Relaxed structures from a DFT study of TiI3 adsorbed on Si-terminated C49-TiSi2(021) (axes a < c < b)

They can include metastable forms and reference structures, such as a clean host or a free molecule. Learned potentials proposed many of the starting structures, and made any amorphous part.

A slab (I3Si60Ti31), relaxed in rev-vdW-DF2 with the first 50 atoms held:
94
Lattice="11.7086 0 0 -1.6479 11.592 0 0 0 25" pbc="T T F"
Si 1.822 2.099 6
Si 10.859 4.418 6
Si 8.188 6.736 6
Si 5.517 9.055 6
Si 2.845 11.373 6
Si 8.806 2.053 6.371
Si 6.135 4.371 6.371
Si 3.464 6.689 6.371
Si 0.793 9.008 6.371
Si 9.83 11.326 6.371
Ti 7.108 0.096 7.026
Ti 4.437 2.414 7.026
Ti 1.766 4.732 7.026
Ti -0.906 7.051 7.026
Ti 8.132 9.369 7.026
Ti 11.299 2.226 7.299
Ti 8.627 4.544 7.299
Ti 5.956 6.863 7.299
Ti 3.285 9.181 7.299
Ti 0.614 11.499 7.299
Si 9.6 0.269 7.954
Si 6.929 2.587 7.954
Si 4.258 4.906 7.954
Si 1.586 7.224 7.954
Si -1.085 9.543 7.954
Si 4.876 0.222 8.325
Si 2.205 2.541 8.325
Si -0.466 4.859 8.325
Si 8.571 7.177 8.325
Si 5.9 9.496 8.325
Si 0.732 0.844 9.162
Si 9.77 3.162 9.162
Si 7.098 5.481 9.162
Si 4.427 7.799 9.162
Si 1.756 10.117 9.162
Si 7.717 0.797 9.533
Si 5.045 3.115 9.533
Si 2.374 5.434 9.533
Si -0.297 7.752 9.533
Si 8.74 10.07 9.533
Ti 3.347 1.158 10.188
Ti 0.676 3.477 10.188
Ti 9.713 5.795 10.188
Ti 7.042 8.114 10.188
Ti 4.371 10.432 10.188
Ti 10.209 0.97 10.46
Ti 7.538 3.289 10.46
Ti 4.866 5.607 10.46
Ti 2.195 7.926 10.46
Ti -0.476 10.244 10.46
Si 5.844 1.338 11.128
Si 3.171 3.652 11.14
Si 0.504 5.97 11.129
Si 9.54 8.306 11.145
Si 6.883 10.612 11.136
Si 1.121 1.299 11.499
Si 10.165 3.651 11.486
Si 7.515 5.956 11.515
Si 4.841 8.273 11.506
Si 2.172 10.573 11.488
Si 8.718 1.931 12.32
Si 6.042 4.26 12.322
Si 3.367 6.579 12.316
Si 0.673 8.9 12.355
Si 9.796 11.29 12.582
Si 3.949 1.826 12.799
Si 1.259 4.157 12.804
Si 10.303 6.46 12.781
Si 7.606 8.767 12.771
Si 4.96 11.108 12.768
Ti 11.225 2.287 13.309
Ti 8.586 4.47 13.327
Ti 5.893 6.796 13.329
Ti 3.247 9.132 13.31
Ti 0.679 11.44 13.305
Ti 6.483 2.049 13.611
Ti 3.793 4.375 13.612
Ti 1.122 6.699 13.586
Ti 10.121 8.959 13.637
Ti 7.452 11.284 13.63
Si 4.853 0.113 14.331
Si -0.541 4.813 14.348
Si 8.447 6.993 14.272
Si 5.734 9.366 14.278
Si 2.157 2.481 14.393
Si 8.921 2.109 14.634
Si 6.217 4.453 14.639
Si 3.531 6.784 14.635
Si 0.923 9.116 14.696
Si 0.562 0.744 14.986
I 8.7 10.044 15.949
Ti -0.28 10.371 16.465
I 2.694 0.658 17.7
I -0.391 8.374 18.154

A slab (I3Si60Ti31), relaxed in rev-vdW-DF2 with the first 50 atoms held:
94
Lattice="11.7086 0 0 -1.6479 11.592 0 0 0 25" pbc="T T F"
Si 1.822 2.099 6
Si 10.859 4.418 6
Si 8.188 6.736 6
Si 5.517 9.055 6
Si 2.845 11.373 6
Si 8.806 2.053 6.371
Si 6.135 4.371 6.371
Si 3.464 6.689 6.371
Si 0.793 9.008 6.371
Si 9.83 11.326 6.371
Ti 7.108 0.096 7.026
Ti 4.437 2.414 7.026
Ti 1.766 4.732 7.026
Ti -0.906 7.051 7.026
Ti 8.132 9.369 7.026
Ti 11.299 2.226 7.299
Ti 8.627 4.544 7.299
Ti 5.956 6.863 7.299
Ti 3.285 9.181 7.299
Ti 0.614 11.499 7.299
Si 9.6 0.269 7.954
Si 6.929 2.587 7.954
Si 4.258 4.906 7.954
Si 1.586 7.224 7.954
Si -1.085 9.543 7.954
Si 4.876 0.222 8.325
Si 2.205 2.541 8.325
Si -0.466 4.859 8.325
Si 8.571 7.177 8.325
Si 5.9 9.496 8.325
Si 0.732 0.844 9.162
Si 9.77 3.162 9.162
Si 7.098 5.481 9.162
Si 4.427 7.799 9.162
Si 1.756 10.117 9.162
Si 7.717 0.797 9.533
Si 5.045 3.115 9.533
Si 2.374 5.434 9.533
Si -0.297 7.752 9.533
Si 8.74 10.07 9.533
Ti 3.347 1.158 10.188
Ti 0.676 3.477 10.188
Ti 9.713 5.795 10.188
Ti 7.042 8.114 10.188
Ti 4.371 10.432 10.188
Ti 10.209 0.97 10.46
Ti 7.538 3.289 10.46
Ti 4.866 5.607 10.46
Ti 2.195 7.926 10.46
Ti -0.476 10.244 10.46
Si 5.832 1.349 11.119
Si 3.167 3.65 11.132
Si 0.515 5.964 11.119
Si 9.54 8.293 11.168
Si 6.868 10.612 11.168
Si 1.133 1.305 11.51
Si 10.177 3.621 11.498
Si 7.49 5.961 11.528
Si 4.847 8.254 11.527
Si 2.153 10.586 11.498
Si 8.705 1.91 12.32
Si 6.028 4.261 12.313
Si 3.37 6.567 12.312
Si 0.667 8.887 12.319
Si 9.711 11.19 12.327
Si 3.911 1.815 12.798
Si 1.246 4.128 12.799
Si 10.34 6.449 12.774
Si 7.644 8.807 12.799
Si 4.929 11.145 12.772
Ti 11.235 2.16 13.329
Ti 8.576 4.453 13.303
Ti 3.202 9.117 13.302
Ti 0.558 11.427 13.329
Ti 5.901 6.8 13.452
Ti 6.454 2.055 13.599
Ti 3.776 4.35 13.58
Ti 1.126 6.679 13.599
Ti 10.174 8.992 13.718
Ti 7.47 11.337 13.719
Si 8.509 6.799 14.297
Si 5.534 9.383 14.295
Si 4.776 0.129 14.363
Si 2.121 2.443 14.363
Si -0.545 4.747 14.363
Si 8.883 2.204 14.622
Si 6.19 4.426 14.643
Si 3.51 6.752 14.643
Si 0.933 9.105 14.622
Si 9.959 11.474 14.627
Ti 7.645 8.809 15.429
I 6.045 6.967 16.657
I 10.075 8.64 16.768
I 7.137 11.19 16.771

A slab (I3Si60Ti31), relaxed in rev-vdW-DF2 with the first 50 atoms held:
94
Lattice="11.7086 0 0 -1.6479 11.592 0 0 0 25" pbc="T T F"
Si 1.822 2.099 6
Si 10.859 4.418 6
Si 8.188 6.736 6
Si 5.517 9.055 6
Si 2.845 11.373 6
Si 8.806 2.053 6.371
Si 6.135 4.371 6.371
Si 3.464 6.689 6.371
Si 0.793 9.008 6.371
Si 9.83 11.326 6.371
Ti 7.108 0.096 7.026
Ti 4.437 2.414 7.026
Ti 1.766 4.732 7.026
Ti -0.906 7.051 7.026
Ti 8.132 9.369 7.026
Ti 11.299 2.226 7.299
Ti 8.627 4.544 7.299
Ti 5.956 6.863 7.299
Ti 3.285 9.181 7.299
Ti 0.614 11.499 7.299
Si 9.6 0.269 7.954
Si 6.929 2.587 7.954
Si 4.258 4.906 7.954
Si 1.586 7.224 7.954
Si -1.085 9.543 7.954
Si 4.876 0.222 8.325
Si 2.205 2.541 8.325
Si -0.466 4.859 8.325
Si 8.571 7.177 8.325
Si 5.9 9.496 8.325
Si 0.732 0.844 9.162
Si 9.77 3.162 9.162
Si 7.098 5.481 9.162
Si 4.427 7.799 9.162
Si 1.756 10.117 9.162
Si 7.717 0.797 9.533
Si 5.045 3.115 9.533
Si 2.374 5.434 9.533
Si -0.297 7.752 9.533
Si 8.74 10.07 9.533
Ti 3.347 1.158 10.188
Ti 0.676 3.477 10.188
Ti 9.713 5.795 10.188
Ti 7.042 8.114 10.188
Ti 4.371 10.432 10.188
Ti 10.209 0.97 10.46
Ti 7.538 3.289 10.46
Ti 4.866 5.607 10.46
Ti 2.195 7.926 10.46
Ti -0.476 10.244 10.46
Si 5.828 1.331 11.129
Si 3.165 3.663 11.13
Si 0.501 5.973 11.131
Si 9.547 8.286 11.13
Si 6.863 10.595 11.129
Si 1.134 1.329 11.519
Si 10.182 3.638 11.535
Si 7.522 5.947 11.519
Si 4.831 8.257 11.5
Si 2.152 10.582 11.5
Si 8.71 1.941 12.303
Si 6.04 4.27 12.319
Si 3.371 6.584 12.334
Si 0.702 8.901 12.334
Si 9.743 11.218 12.319
Si 4.993 11.149 12.72
Si 3.902 1.872 12.818
Si 1.242 4.152 12.796
Si 10.302 6.451 12.796
Si 7.67 8.764 12.818
Ti 5.921 6.803 13.337
Ti 0.56 11.457 13.337
Ti 11.231 2.168 13.385
Ti 8.58 4.469 13.385
Ti 3.274 9.168 13.364
Ti 6.447 2.07 13.534
Ti 7.508 11.311 13.534
Ti 3.788 4.378 13.612
Ti 1.124 6.692 13.607
Ti 10.168 9.004 13.612
Si 4.689 0.104 14.339
Si 5.809 9.294 14.339
Si 2.083 2.48 14.36
Si -0.536 4.779 14.381
Si 8.528 7.048 14.36
Si 6.219 4.449 14.644
Si 9.896 11.421 14.644
Si 8.783 2.026 14.743
Si 3.561 6.805 14.655
Si 0.893 9.12 14.655
Ti 7.041 0.018 15.435
I 4.593 0.305 17.021
I 6.02 9.228 17.021
I 8.43 1.619 17.383

A slab (I3Si60Ti31), relaxed in rev-vdW-DF2 with the first 50 atoms held:
94
Lattice="11.7086 0 0 -1.6479 11.592 0 0 0 25" pbc="T T F"
Si 1.822 2.099 6
Si 10.859 4.418 6
Si 8.188 6.736 6
Si 5.517 9.055 6
Si 2.845 11.373 6
Si 8.806 2.053 6.371
Si 6.135 4.371 6.371
Si 3.464 6.689 6.371
Si 0.793 9.008 6.371
Si 9.83 11.326 6.371
Ti 7.108 0.096 7.026
Ti 4.437 2.414 7.026
Ti 1.766 4.732 7.026
Ti -0.906 7.051 7.026
Ti 8.132 9.369 7.026
Ti 11.299 2.226 7.299
Ti 8.627 4.544 7.299
Ti 5.956 6.863 7.299
Ti 3.285 9.181 7.299
Ti 0.614 11.499 7.299
Si 9.6 0.269 7.954
Si 6.929 2.587 7.954
Si 4.258 4.906 7.954
Si 1.586 7.224 7.954
Si -1.085 9.543 7.954
Si 4.876 0.222 8.325
Si 2.205 2.541 8.325
Si -0.466 4.859 8.325
Si 8.571 7.177 8.325
Si 5.9 9.496 8.325
Si 0.732 0.844 9.162
Si 9.77 3.162 9.162
Si 7.098 5.481 9.162
Si 4.427 7.799 9.162
Si 1.756 10.117 9.162
Si 7.717 0.797 9.533
Si 5.045 3.115 9.533
Si 2.374 5.434 9.533
Si -0.297 7.752 9.533
Si 8.74 10.07 9.533
Ti 3.347 1.158 10.188
Ti 0.676 3.477 10.188
Ti 9.713 5.795 10.188
Ti 7.042 8.114 10.188
Ti 4.371 10.432 10.188
Ti 10.209 0.97 10.46
Ti 7.538 3.289 10.46
Ti 4.866 5.607 10.46
Ti 2.195 7.926 10.46
Ti -0.476 10.244 10.46
Si 5.848 1.342 11.149
Si 3.165 3.664 11.126
Si 0.499 5.971 11.131
Si 9.536 8.289 11.131
Si 6.877 10.605 11.126
Si 1.133 1.325 11.501
Si 10.181 3.637 11.514
Si 7.51 5.955 11.514
Si 4.847 8.263 11.501
Si 2.149 10.57 11.517
Si 8.707 1.941 12.331
Si 6.039 4.257 12.331
Si 3.366 6.569 12.315
Si 9.725 11.212 12.315
Si 0.701 8.903 12.384
Si 3.896 1.878 12.798
Si 1.24 4.136 12.811
Si 10.287 6.456 12.793
Si 7.615 8.765 12.811
Si 5.005 11.076 12.798
Ti 11.25 2.155 13.333
Ti 8.573 4.481 13.337
Ti 5.892 6.805 13.333
Ti 3.27 9.077 13.325
Ti 0.513 11.47 13.325
Ti 3.776 4.374 13.619
Ti 1.102 6.678 13.586
Ti 10.151 8.986 13.586
Ti 7.494 11.309 13.619
Ti 6.456 2.042 13.66
Si 2.999 11.55 14.069
Si 2.086 2.455 14.366
Si -0.562 4.768 14.359
Si 8.494 7.07 14.359
Si 5.832 9.366 14.366
Si 8.922 2.143 14.639
Si 6.208 4.499 14.639
Si 3.499 6.772 14.649
Si 9.907 11.373 14.649
Si 0.874 9.101 14.749
Ti 2.191 10.619 16.295
I 5.668 1.134 16.4
I 3.393 8.68 17.558
I 0.1 11.536 17.556

A slab (I3Si60Ti31), relaxed in rev-vdW-DF2 with the first 50 atoms held:
94
Lattice="11.7086 0 0 -1.6479 11.592 0 0 0 25" pbc="T T F"
Si 1.822 2.099 6
Si 10.859 4.418 6
Si 8.188 6.736 6
Si 5.517 9.055 6
Si 2.845 11.373 6
Si 8.806 2.053 6.371
Si 6.135 4.371 6.371
Si 3.464 6.689 6.371
Si 0.793 9.008 6.371
Si 9.83 11.326 6.371
Ti 7.108 0.096 7.026
Ti 4.437 2.414 7.026
Ti 1.766 4.732 7.026
Ti -0.906 7.051 7.026
Ti 8.132 9.369 7.026
Ti 11.299 2.226 7.299
Ti 8.627 4.544 7.299
Ti 5.956 6.863 7.299
Ti 3.285 9.181 7.299
Ti 0.614 11.499 7.299
Si 9.6 0.269 7.954
Si 6.929 2.587 7.954
Si 4.258 4.906 7.954
Si 1.586 7.224 7.954
Si -1.085 9.543 7.954
Si 4.876 0.222 8.325
Si 2.205 2.541 8.325
Si -0.466 4.859 8.325
Si 8.571 7.177 8.325
Si 5.9 9.496 8.325
Si 0.732 0.844 9.162
Si 9.77 3.162 9.162
Si 7.098 5.481 9.162
Si 4.427 7.799 9.162
Si 1.756 10.117 9.162
Si 7.717 0.797 9.533
Si 5.045 3.115 9.533
Si 2.374 5.434 9.533
Si -0.297 7.752 9.533
Si 8.74 10.07 9.533
Ti 3.347 1.158 10.188
Ti 0.676 3.477 10.188
Ti 9.713 5.795 10.188
Ti 7.042 8.114 10.188
Ti 4.371 10.432 10.188
Ti 10.209 0.97 10.46
Ti 7.538 3.289 10.46
Ti 4.866 5.607 10.46
Ti 2.195 7.926 10.46
Ti -0.476 10.244 10.46
Si 5.848 1.317 11.14
Si 3.175 3.662 11.106
Si 0.507 5.981 11.146
Si 9.544 8.296 11.106
Si 6.846 10.612 11.141
Si 1.147 1.316 11.496
Si 10.146 3.596 11.49
Si 7.508 5.958 11.496
Si 4.821 8.283 11.524
Si 2.18 10.576 11.524
Si 8.691 1.918 12.321
Si 6.036 4.266 12.319
Si 9.74 11.213 12.319
Si 3.359 6.586 12.355
Si 0.706 8.89 12.355
Si 3.923 1.874 12.719
Si 7.67 8.785 12.718
Si 1.3 4.119 12.804
Si 10.261 6.504 12.806
Si 4.948 11.096 12.86
Ti 11.259 2.128 13.318
Ti 8.537 4.491 13.318
Ti 5.946 6.83 13.32
Ti 0.582 11.486 13.319
Ti 3.258 9.15 13.459
Ti 6.448 2.061 13.607
Ti 3.803 4.353 13.565
Ti 1.107 6.673 13.618
Ti 10.14 9.014 13.566
Ti 7.499 11.31 13.607
Si 11.017 4.597 14.099
Si 4.694 0.23 14.316
Si 5.933 9.315 14.318
Si 2.181 2.408 14.355
Si 8.442 7.136 14.356
Si 8.879 2.135 14.634
Si 6.218 4.478 14.645
Si 9.924 11.423 14.645
Si 3.689 6.736 14.698
Si 0.807 9.242 14.7
Ti 2.073 7.793 16.237
I 0.194 5.607 16.332
I 3.842 9.816 16.454
I 1.827 7.65 18.886
